Relaxed structures: P42/mnm ZnF2(101) on P42/mnm MnF2(101)

1 cell of ZnF2(101) on 1 of MnF2(101), with [010] along [010]; the film is strained by +3.8% and +3.3% in the plane and −3.6% along its normal. The learned potential PET-MAD placed the film on the substrate, for up to three pairs of terminations. DFT then relaxed up to 6 Å on each side of the interface, with the rest of the substrate held and the rest of the film rigid, and the same atoms of each slab alone.

The interface (56 F, 14 Mn and 14 Zn atoms), relaxed in r2SCAN+rVV10:
84
Lattice="4.8354 0 0 0 5.8483 0 0 0 50.4" pbc="T T F"
F 0.948 1.115 7.485
F 1.47 4.039 7.485
Mn 2.418 2.33 8.312
Mn 0 5.254 8.312
F 3.366 0.621 9.139
F 3.887 3.545 9.139
F 1.47 2.189 10.205
F 0.948 5.113 10.205
Mn 2.418 0.48 11.032
Mn 0 3.404 11.032
F 3.887 1.695 11.858
F 3.366 4.619 11.858
F 1.47 0.338 12.925
F 0.948 3.262 12.925
Mn 0 1.553 13.752
Mn 2.418 4.478 13.752
F 3.366 2.768 14.578
F 3.887 5.693 14.578
F 0.948 1.412 15.645
F 1.47 4.336 15.645
Mn 2.418 2.627 16.471
Mn 0 5.551 16.471
F 3.366 0.918 17.298
F 3.887 3.842 17.298
F 1.47 2.486 18.365
F 0.948 5.41 18.365
Mn 2.418 0.777 19.191
Mn 0 3.701 19.191
F 3.887 1.992 20.018
F 3.366 4.916 20.018
F 1.467 0.641 21.082
F 0.953 3.565 21.082
Mn 0 1.859 21.905
Mn 2.42 4.784 21.906
F 3.892 0.149 22.737
F 3.364 3.073 22.737
F 0.948 1.731 23.794
F 1.473 4.656 23.795
Mn 0.008 0.029 24.624
Mn 2.412 2.953 24.625
F 3.315 1.203 25.436
F 3.939 4.128 25.436
F 1.425 2.773 26.492
F 0.994 5.697 26.492
Zn 2.408 1.129 27.231
Zn 0.011 4.053 27.232
F 3.88 2.362 27.957
F 3.376 5.287 27.958
F 1.469 1.006 28.999
F 0.949 3.93 29
Zn 4.834 2.25 29.723
Zn 2.421 5.175 29.723
F 3.885 0.573 30.464
F 3.369 3.496 30.462
F 0.961 2.135 31.483
F 1.459 5.059 31.484
Zn 0.002 0.462 32.228
Zn 2.418 3.386 32.228
F 3.381 1.716 32.975
F 3.876 4.638 32.974
F 0.961 0.328 33.993
F 1.459 3.252 33.995
Zn 2.418 1.578 34.738
Zn 0.002 4.503 34.738
F 3.876 2.83 35.485
F 3.381 5.757 35.485
F 1.459 1.444 36.505
F 0.961 4.368 36.503
Zn 0.002 2.695 37.248
Zn 2.418 5.619 37.248
F 3.876 1.022 37.995
F 3.381 3.949 37.996
F 0.962 2.586 39.018
F 1.465 5.514 39.019
Zn 0.047 0.92 39.771
Zn 2.375 3.845 39.77
F 3.382 2.178 40.399
F 3.872 5.105 40.402
F 1.018 0.794 41.576
F 1.404 3.714 41.574
Zn 2.598 1.886 42.196
Zn 4.664 4.812 42.198
F 3.509 0.336 42.943
F 3.751 3.261 42.941

The strained slab of P42/mnm ZnF2(101) alone (28 F and 14 Zn atoms), relaxed in r2SCAN+rVV10:
42
Lattice="4.8354 0 0 0 5.8483 0 0 0 30.24" pbc="T T F"
F 1.316 2.885 6.912
F 1.106 5.81 6.914
Zn 2.227 1.34 7.672
Zn 0.199 4.262 7.673
F 3.817 2.348 8.296
F 3.444 5.272 8.298
F 1.447 0.978 9.46
F 0.978 3.901 9.46
Zn 4.791 2.244 10.094
Zn 2.468 5.168 10.093
F 3.882 0.574 10.846
F 3.38 3.499 10.846
F 0.964 2.14 11.868
F 1.462 5.064 11.87
Zn 0.004 0.467 12.613
Zn 2.421 3.391 12.613
F 3.384 1.721 13.36
F 3.879 4.643 13.36
F 0.964 0.333 14.378
F 1.462 3.257 14.38
Zn 2.421 1.583 15.123
Zn 0.004 4.508 15.123
F 3.879 2.835 15.87
F 3.384 5.762 15.871
F 1.462 1.449 16.89
F 0.964 4.373 16.888
Zn 0.004 2.7 17.633
Zn 2.421 5.624 17.633
F 3.879 1.028 18.38
F 3.384 3.954 18.381
F 0.964 2.591 19.403
F 1.467 5.519 19.404
Zn 0.05 0.925 20.156
Zn 2.377 3.85 20.155
F 3.385 2.183 20.784
F 3.874 5.11 20.787
F 1.021 0.799 21.961
F 1.407 3.719 21.96
Zn 2.6 1.891 22.581
Zn 4.666 4.817 22.583
F 3.511 0.341 23.328
F 3.753 3.266 23.326
